Relaxed structures: Au5Sn with Pb on 2 of 4 Sn sites

The cell and atoms relaxed within their starting symmetry. The learned potential PET-MAD chose the sites of any additives.

The crystal (Au20Pb2Sn2), relaxed in r2SCAN:
{"group": "C2", "cell": {"a": 11.298, "b": 10.187, "c": 9.767, "beta": 123.46}, "sites": [["Au", "4c", 0.0108, 0.2233, 0.6602], ["Au", "4c", 0.018, 0.0089, 0.8584], ["Au", "4c", 0.0343, 0.7712, 0.7083], ["Au", "4c", 0.0444, 0.5238, 0.2173], ["Au", "4c", 0.2179, 0.5943, 0.0885], ["Au", "4c", 0.2207, 0.3672, 0.9301], ["Au", "4c", 0.2242, 0.0435, 0.4554], ["Au", "4c", 0.2346, 0.1088, 0.1744], ["Au", "4c", 0.2388, 0.7706, 0.3347], ["Au", "4c", 0.2432, 0.8126, 0.624], ["Pb", "2a", 0, 0.3009, 0], ["Pb", "2b", 0, 0.4949, 0.5], ["Sn", "2a", 0, 0.7742, 0], ["Sn", "2b", 0, 0.9812, 0.5]]}
